Relaxed surfaces of Sc4Sb3Se (Cmmm)

Miller indices refer to the conventional cell with roughly a = 8.1 Å, b = 11.4 Å, c = 4.0 Å. A slab's termination, or an adsorbate's site, needn't be the most stable one. Unless it was free, the lattice is the bulk crystal's, which may come from another functional.

A (201) slab (12 Sb, 16 Sc and 4 Se atoms), relaxed in PBEsol:
32
Lattice="8.0731 0 0 0.0043 8.0731 0 0 0 23.5538" pbc="T T F"
Sb 7.069 3.008 7.236
Sb 3.012 7.067 7.236
Sb 7.066 7.062 7.354
Se 3.007 3.006 7.523
Sc 5.011 1.027 7.662
Sc 1.03 5.011 7.662
Sc 5.015 5.013 7.662
Sc 1.015 1.015 7.761
Sc 7.096 2.985 10.234
Sc 2.989 7.094 10.234
Sc 2.989 2.987 10.262
Sc 7.096 7.092 10.339
Se 1.002 1.002 10.411
Sb 5.041 1.003 10.444
Sb 1.006 5.041 10.444
Sb 5.044 5.041 10.428
Sb 3.034 3.032 13.125
Sb 7.072 3.032 13.11
Sb 3.036 7.07 13.11
Se 7.075 7.072 13.143
Sc 0.981 0.981 13.215
Sc 5.088 0.979 13.32
Sc 0.982 5.088 13.32
Sc 5.089 5.086 13.291
Sc 7.062 7.058 15.793
Sc 3.062 3.06 15.892
Sc 7.048 3.062 15.892
Sc 3.066 7.046 15.892
Se 5.07 5.067 16.031
Sb 1.012 1.011 16.199
Sb 5.065 1.006 16.318
Sb 1.009 5.065 16.318

A (010) slab (9 Sb, 12 Sc and 3 Se atoms), relaxed in PBEsol with the first 8 atoms held:
24
Lattice="4.0321 0 0 0 8.0863 0 0 0 29.2218" pbc="T T F"
Sb 0 2.022 13.211
Sc 2.016 4.043 13.157
Sb 0 6.065 13.211
Sc 2.016 0 13.266
Se 2.016 0 16.065
Sc 0 1.959 16.065
Sb 2.016 4.043 16.065
Sc 0 6.128 16.065
Sb 0 2.041 7.353
Sb 0 6.045 7.353
Sc 2.016 0 7.639
Sc 2.016 4.043 7.748
Sc 0 2.08 10.318
Sc 0 6.007 10.318
Sb 2.016 0 10.419
Se 2.016 4.043 10.399
Sc 2.016 0 18.901
Sb 0 2.017 18.895
Sb 0 6.069 18.895
Sc 2.016 4.043 18.977
Sc 0 2.064 21.647
Sc 0 6.022 21.647
Se 2.016 4.043 21.807
Sb 2.016 0 21.986
